Relaxed surfaces of CuGaO2 (Pna21)

Miller indices refer to the conventional cell with roughly a = 5.5 Å, b = 6.7 Å, c = 5.4 Å. A slab's termination, or an adsorbate's site, needn't be the most stable one. Unless it was free, the lattice is the bulk crystal's, which may come from another functional.

A (011) slab (12 Cu, 12 Ga and 24 O atoms), relaxed in r2SCAN with the first 16 atoms held:
48
Lattice="5.5004 0 0 0 8.4391 0 0 0 25.6051" pbc="T T F"
Cu 0.073 2.469 11.176
Cu 2.677 6.689 11.176
O 2.429 2.029 11.552
O 0.321 6.249 11.552
Cu 2.823 3.817 12.243
Cu 5.427 8.037 12.243
O 5.179 3.553 12.758
O 3.071 7.773 12.758
Ga 2.311 0.984 13.084
Ga 0.44 5.203 13.084
O 0.551 0.807 13.647
O 2.199 5.027 13.647
Ga 5.061 2.303 14.127
Ga 3.19 6.522 14.127
O 3.301 1.795 14.429
O 4.95 6.015 14.429
O 0.135 1.104 7.345
O 2.616 5.323 7.345
Cu 3.932 1.757 7.514
Cu 4.318 5.976 7.514
Cu 0.419 2.722 8.303
Cu 2.331 6.942 8.303
O 2.67 2.528 8.624
O 0.08 6.747 8.624
Ga 0.296 0.133 8.896
Ga 2.454 4.353 8.896
O 0.708 4.095 9.563
O 2.042 8.314 9.563
Ga 3.092 1.323 9.992
Ga 5.158 5.542 9.992
O 4.842 0.804 10.368
O 3.409 5.023 10.368
Cu 2.617 3.489 15.172
Cu 0.133 7.708 15.172
O 0.328 2.987 15.66
O 2.422 7.206 15.66
Cu 2.771 0.55 16.314
Cu 5.479 4.77 16.314
O 5.298 0.338 16.825
O 2.952 4.558 16.825
Ga 0.489 2.003 17.256
Ga 2.261 6.223 17.256
O 2.238 1.771 17.722
O 0.513 5.99 17.722
Ga 3.41 3.129 17.821
Ga 4.841 7.349 17.821
O 4.977 2.794 18.529
O 3.274 7.013 18.529

A (320) slab (28 Cu, 28 Ga and 56 O atoms), relaxed in r2SCAN with the first 44 atoms held:
112
Lattice="5.2365 0 0 0 22.6978 0 0 0 24.4674" pbc="T T F"
O 3.338 5.119 10.44
O 0.503 3.295 10.453
Ga 5.188 5.062 10.607
Ga 2.57 8.863 10.64
O 3.338 10.54 10.58
Ga 5.188 10.712 10.62
O 0.503 19.973 10.645
O 3.121 22.3 10.615
O 0.72 9.035 10.68
Ga 2.57 14.513 10.653
O 0.72 14.456 10.82
O 3.121 16.28 10.807
Cu 2.771 3.326 10.982
Cu 2.771 20.406 10.951
Cu 0.153 2.006 11.881
Cu 0.153 7.624 11.913
O 3.338 13.573 12.044
O 0.503 11.75 12.057
O 0.503 5.73 12.249
O 3.121 8.056 12.219
Ga 5.188 13.516 12.211
Ga 2.57 17.317 12.243
O 3.338 18.995 12.184
Ga 5.188 19.167 12.224
Ga 2.57 0.27 12.257
O 0.72 17.489 12.284
O 0.72 0.213 12.424
O 3.121 2.036 12.41
Cu 2.771 6.162 12.555
Cu 2.771 11.78 12.586
Cu 0.153 10.461 13.485
Cu 0.153 16.078 13.516
O 3.338 22.028 13.647
O 0.503 20.204 13.661
Ga 2.57 3.074 13.847
O 3.338 4.752 13.787
Ga 5.188 4.923 13.828
O 3.121 16.511 13.823
Ga 5.188 21.971 13.814
O 0.72 3.246 13.887
Ga 2.57 8.724 13.861
O 0.503 14.184 13.852
O 0.72 8.668 14.027
O 3.121 10.491 14.014
O 5.121 8.451 6.831
Cu 1.409 9.438 7.041
Cu 1.71 4.318 7.234
Cu 4.355 4.455 7.23
O 3.402 15.882 7.228
O 0.355 3.104 7.308
O 2.984 5.638 7.316
O 2.856 10.485 7.341
Ga 2.561 14.244 7.418
O 0.719 14.388 7.536
O 3.2 22.151 7.739
O 0.991 20.142 7.801
Cu 0.302 7.026 7.898
Cu 5.019 21.61 7.868
Ga 4.157 9.431 8.038
Cu 0.331 12.603 8.081
Ga 4.991 15.801 8.168
Ga 2.731 20.447 8.16
Cu 2.944 12.033 8.345
Cu 2.803 17.031 8.74
O 0.035 10.904 8.756
O 0.753 17.288 8.838
O 3.545 18.955 8.779
Ga 5.2 2.336 8.925
O 0.749 0.629 9.03
Ga 2.718 6.208 9.044
Ga 0.145 19.035 9.04
Ga 2.592 0.606 9.075
O 3.228 13.751 9.129
O 3.383 2.199 9.183
O 3.28 8.013 9.164
O 0.887 6.071 9.376
Cu 0.096 21.978 10.418
Cu 5.142 16.259 10.554
Cu 2.524 20.225 13.914
Cu 2.714 14.506 14.049
O 3.505 7.715 15.091
O 0.61 0.035 15.339
O 0.662 5.773 15.303
O 0.765 11.587 15.284
Ga 0.099 7.579 15.423
O 3.367 13.158 15.437
Ga 5.21 13.18 15.393
Ga 2.763 17.449 15.428
Ga 2.582 11.45 15.543
O 3.371 19.196 15.63
O 2.653 2.882 15.711
O 0.927 17.529 15.688
Cu 0.184 19.453 15.727
Cu 0.326 1.753 16.123
Ga 0.113 16.037 16.308
Ga 2.373 20.683 16.3
Cu 2.949 1.183 16.386
Ga 1.538 4.356 16.43
Cu 2.92 6.761 16.569
Cu 2.4 14.874 16.599
O 0.582 14.333 16.729
O 3.61 16.342 16.666
O 3.337 22.096 16.931
Ga 5.179 22.24 17.049
O 0.238 3.301 17.126
O 0.366 8.149 17.151
Cu 1.737 9.331 17.237
Cu 4.328 9.468 17.234
O 2.973 10.682 17.159
O 0.784 20.602 17.239
Cu 4.027 4.348 17.427
O 2.502 5.335 17.636
